Relaxed structures: I41/amd TiO2(101) on F-43m BP(110)

3 cells of TiO2(101) on 4 of BP(110), with [1-1-1] along [1-1-2]; the film is strained by +2.1% and −2.4% in the plane and +0.4% along its normal. The learned potential PET-MAD placed the film on the substrate, for up to three pairs of terminations. DFT then relaxed up to 6 Å on each side of the interface, with the rest of the substrate held and the rest of the film rigid, and the same atoms of each slab alone.

The interface (56 B, 72 O, 56 P and 36 Ti atoms), relaxed in r2SCAN+rVV10:
220
Lattice="3.201 4.527 0 -9.6031 4.527 0 0 0 56" pbc="T T F"
P 0.001 1.087 6.854
P -6.402 5.614 6.854
P -3.201 5.614 6.854
P 0 5.614 6.854
B -1.599 2.029 7.325
B -8.002 6.556 7.325
B -4.801 6.556 7.325
B -1.599 6.556 7.325
B 0 0.004 8.573
P -4.801 3.427 8.596
P -1.6 3.427 8.596
P 1.601 3.427 8.596
B -6.402 4.531 8.573
B -3.201 4.531 8.573
B 0 4.531 8.573
P -4.801 7.954 8.596
P 0.001 1.128 10.193
B -1.599 2.262 10.206
P -6.401 5.655 10.193
P -3.2 5.655 10.193
P 0.001 5.655 10.193
B -8.002 6.789 10.206
B -4.801 6.789 10.206
B -1.599 6.789 10.206
B 0 0 11.799
P -4.802 3.395 11.799
P -1.6 3.395 11.799
P 1.6 3.395 11.799
B -6.402 4.527 11.799
B -3.201 4.527 11.799
B 0 4.527 11.799
P -4.802 7.922 11.799
P 0 1.132 13.4
B -4.802 2.263 13.4
B -1.6 2.264 13.4
B 1.6 2.264 13.4
P -6.402 5.659 13.4
P -3.201 5.659 13.4
P 0 5.659 13.4
B -4.802 6.79 13.4
B 0 0 15.001
P -4.802 3.395 15.001
P -1.6 3.395 15.001
P 1.6 3.395 15.001
B -6.402 4.527 15.001
B -3.201 4.527 15.001
B 0 4.527 15.001
P -4.802 7.922 15.001
P 0 1.132 16.601
B -4.802 2.264 16.601
B -1.6 2.264 16.601
B 1.6 2.264 16.601
P -6.402 5.659 16.601
P -3.201 5.659 16.601
P 0 5.659 16.601
B -4.802 6.79 16.601
B 0 0 18.202
P -4.802 3.395 18.202
P -1.6 3.395 18.202
P 1.6 3.395 18.202
B -6.402 4.527 18.202
B -3.201 4.527 18.202
B 0 4.527 18.202
P -4.802 7.922 18.202
P 0 1.132 19.802
B -4.802 2.263 19.802
B -1.6 2.264 19.802
B 1.6 2.264 19.802
P -6.402 5.659 19.802
P -3.201 5.659 19.802
P 0 5.659 19.802
B -4.802 6.79 19.802
B 0 0 21.403
P -4.802 3.395 21.403
P -1.6 3.395 21.403
P 1.6 3.395 21.403
B -6.402 4.527 21.403
B -3.201 4.527 21.403
B 0 4.527 21.403
P -4.802 7.922 21.403
P 0.001 1.127 23.007
B -4.801 2.266 23.014
B -1.605 2.261 22.985
P -6.399 5.653 23.009
P -3.2 5.654 23.028
P -0.002 5.66 22.996
B -8 6.783 22.993
B -4.796 6.783 23.01
P -4.803 3.396 24.627
P -1.607 3.387 24.576
P 1.607 3.378 24.587
B -6.397 4.521 24.614
B -0.005 4.498 24.574
P -4.796 7.91 24.618
B -6.393 9.027 24.604
B -3.205 4.532 24.656
B -1.578 2.206 26.109
P 0.002 1.109 26.192
P -6.403 5.65 26.239
P -0.009 5.688 26.169
B -7.996 6.759 26.166
B -4.822 6.789 26.243
B -1.607 6.785 26.225
P -3.201 5.663 26.307
B -0.04 4.262 27.39
P -1.582 3.252 27.726
B -6.394 4.422 27.699
P 1.581 3.35 27.766
P -4.844 8.014 27.771
B -0.073 0.105 27.927
P -4.79 3.362 27.863
B -3.112 4.455 27.889
O -0.176 0.932 29.133
O -2.779 4.943 29.239
O -4.695 7.227 29.188
Ti 0.993 2.314 30.033
Ti -6.383 3.856 30.005
O 0.239 4.208 30.137
O -7.214 5.639 30.111
Ti -1.241 5.487 30.187
O -2.749 2.081 30.401
O -4.94 4.979 30.66
O -5.132 2.554 30.824
Ti 1.762 5.194 30.814
O -7.133 7.953 30.768
Ti -3.548 3.713 30.913
Ti -5.705 6.72 30.913
O -0.041 1.833 31.548
O -1.952 4.588 31.63
O -4.322 7.868 31.567
O 1.448 5.065 32.715
O -3.794 3.551 32.786
O -5.939 6.45 32.755
Ti -0.241 1.557 33.492
Ti -4.484 7.606 33.487
Ti -2.334 4.575 33.571
O -3.06 6.326 33.6
O -8.439 4.819 33.655
O -0.943 3.296 33.761
O 1.362 2.664 34.126
O -6.152 4.143 34.191
O -0.786 5.687 34.191
Ti -4.729 2.891 34.368
Ti 0.606 4.4 34.368
Ti -6.863 5.909 34.368
O -1.113 0.935 35.102
O -3.247 3.953 35.102
O -5.381 6.971 35.102
O -5.005 2.681 36.282
O 0.33 4.19 36.282
O -7.139 5.699 36.282
Ti -1.385 0.726 37.013
Ti -3.519 3.744 37.013
Ti -5.653 6.762 37.013
O -2.112 2.477 37.183
O -4.247 5.495 37.183
O -6.38 8.513 37.183
O 0.164 1.824 37.73
O -1.97 4.842 37.73
O -4.104 7.859 37.73
Ti -0.56 3.575 37.899
Ti -8.029 5.084 37.899
Ti -2.694 6.593 37.899
O -4.413 3.128 38.633
O 0.922 4.637 38.633
O -6.547 6.146 38.633
O -0.836 3.365 39.812
O -8.305 4.874 39.812
O -2.97 6.383 39.812
Ti -4.685 2.92 40.544
Ti 0.65 4.428 40.544
Ti -6.819 5.937 40.544
O -3.278 1.652 40.714
O 2.057 3.161 40.714
O -5.413 4.67 40.714
O -1.002 0.999 41.26
O -3.136 4.017 41.26
O -5.27 7.035 41.26
Ti -1.726 2.751 41.429
Ti -3.86 5.769 41.429
Ti -5.994 8.787 41.429
O -0.244 3.813 42.163
O -7.713 5.322 42.163
O -2.378 6.831 42.163
O -2.002 2.541 43.343
O -4.136 5.559 43.343
O -6.27 8.576 43.343
Ti -0.516 3.604 44.074
Ti -7.985 5.113 44.074
Ti -2.65 6.622 44.074
O 0.89 2.337 44.244
O -6.579 3.846 44.244
O -1.244 5.355 44.244
O -4.299 3.194 44.752
O 1.036 4.703 44.752
O -6.433 6.212 44.752
Ti -2.865 1.948 44.902
Ti -4.999 4.966 44.902
Ti -7.133 7.984 44.902
O -1.437 2.956 45.697
O -8.906 4.465 45.697
O -3.571 5.974 45.697
O -3.256 1.669 46.81
O 2.079 3.178 46.81
O -5.39 4.687 46.81
O -0.312 1.488 47.743
Ti -1.742 2.737 47.742
O -2.446 4.506 47.743
Ti -3.876 5.755 47.742
O -4.58 7.524 47.743
Ti -6.01 8.773 47.742
Ti 1.305 2.634 48.322
Ti -6.164 4.143 48.322
Ti -0.829 5.652 48.322
O -0.214 3.822 48.578
O -7.684 5.331 48.578
O -2.349 6.84 48.578
O -2.705 2.057 49.164
O -4.839 5.075 49.164
O -6.973 8.093 49.164

The strained slab of I41/amd TiO2(101) alone (72 O and 36 Ti atoms), relaxed in r2SCAN+rVV10:
108
Lattice="3.201 4.527 0 -9.6031 4.527 0 0 0 33.6" pbc="T T F"
O -0.417 1.359 6.856
O -2.551 4.377 6.856
O -4.685 7.395 6.856
O -5.043 2.617 7.454
O 0.292 4.126 7.454
O -7.177 5.635 7.454
Ti 0.897 2.291 7.687
Ti -6.571 3.8 7.687
Ti -1.237 5.309 7.687
Ti -1.386 0.676 8.284
O -2.811 1.931 8.269
Ti -3.52 3.693 8.283
O -4.945 4.949 8.269
Ti -5.654 6.712 8.283
O -7.079 7.967 8.269
O 0.134 1.754 9.208
O -2.001 4.772 9.208
O -4.134 7.79 9.208
O -3.824 3.477 10.32
O 1.511 4.986 10.32
O -5.958 6.495 10.32
Ti -0.268 1.468 11.114
Ti -2.403 4.486 11.114
Ti -4.537 7.504 11.114
O -0.963 3.242 11.262
O -8.432 4.751 11.262
O -3.097 6.26 11.262
O 1.326 2.594 11.791
O -6.143 4.104 11.791
O -0.808 5.612 11.791
Ti -4.747 2.828 11.945
Ti 0.587 4.337 11.945
Ti -6.881 5.846 11.945
O -1.131 0.873 12.679
O -3.265 3.891 12.679
O -5.399 6.909 12.679
O -5.023 2.618 13.858
O 0.312 4.127 13.858
O -7.158 5.636 13.858
Ti -1.403 0.664 14.59
Ti -3.537 3.682 14.59
Ti -5.671 6.7 14.59
O -2.131 2.414 14.76
O -4.265 5.432 14.76
O -6.399 8.45 14.76
O 0.146 1.761 15.306
O -1.988 4.779 15.306
O -4.122 7.797 15.306
Ti -0.578 3.513 15.475
Ti -8.048 5.022 15.475
Ti -2.713 6.531 15.475
O -4.431 3.066 16.209
O 0.904 4.575 16.209
O -6.565 6.084 16.209
O -0.855 3.303 17.389
O -8.324 4.812 17.389
O -2.989 6.321 17.389
Ti -4.703 2.857 18.12
Ti 0.632 4.366 18.12
Ti -6.838 5.875 18.12
O -3.297 1.59 18.29
O 2.038 3.099 18.29
O -5.431 4.608 18.29
O -1.02 0.937 18.837
O -3.154 3.955 18.837
O -5.288 6.973 18.837
Ti -1.745 2.688 19.006
Ti -3.879 5.706 19.006
Ti -6.013 8.724 19.006
O -0.262 3.75 19.74
O -7.731 5.259 19.74
O -2.396 6.768 19.74
O -2.021 2.478 20.919
O -4.155 5.496 20.919
O -6.289 8.514 20.919
Ti -0.534 3.542 21.651
Ti -8.004 5.051 21.651
Ti -2.668 6.559 21.651
O 0.872 2.274 21.821
O -6.597 3.783 21.821
O -1.262 5.292 21.821
O -4.317 3.131 22.329
O 1.018 4.641 22.329
O -6.451 6.149 22.329
Ti -2.883 1.886 22.479
Ti -5.017 4.904 22.479
Ti -7.151 7.922 22.479
O -1.456 2.894 23.273
O -8.925 4.403 23.273
O -3.59 5.912 23.273
O -3.274 1.606 24.386
O 2.061 3.115 24.386
O -5.408 4.624 24.386
O -0.33 1.426 25.32
Ti -1.76 2.674 25.319
O -2.464 4.444 25.32
Ti -3.894 5.692 25.319
O -4.598 7.462 25.32
Ti -6.028 8.71 25.319
Ti 1.287 2.572 25.898
Ti -6.182 4.081 25.898
Ti -0.847 5.59 25.898
O -0.233 3.76 26.155
O -7.702 5.269 26.155
O -2.367 6.777 26.155
O -2.723 1.994 26.74
O -4.857 5.012 26.74
O -6.991 8.03 26.74
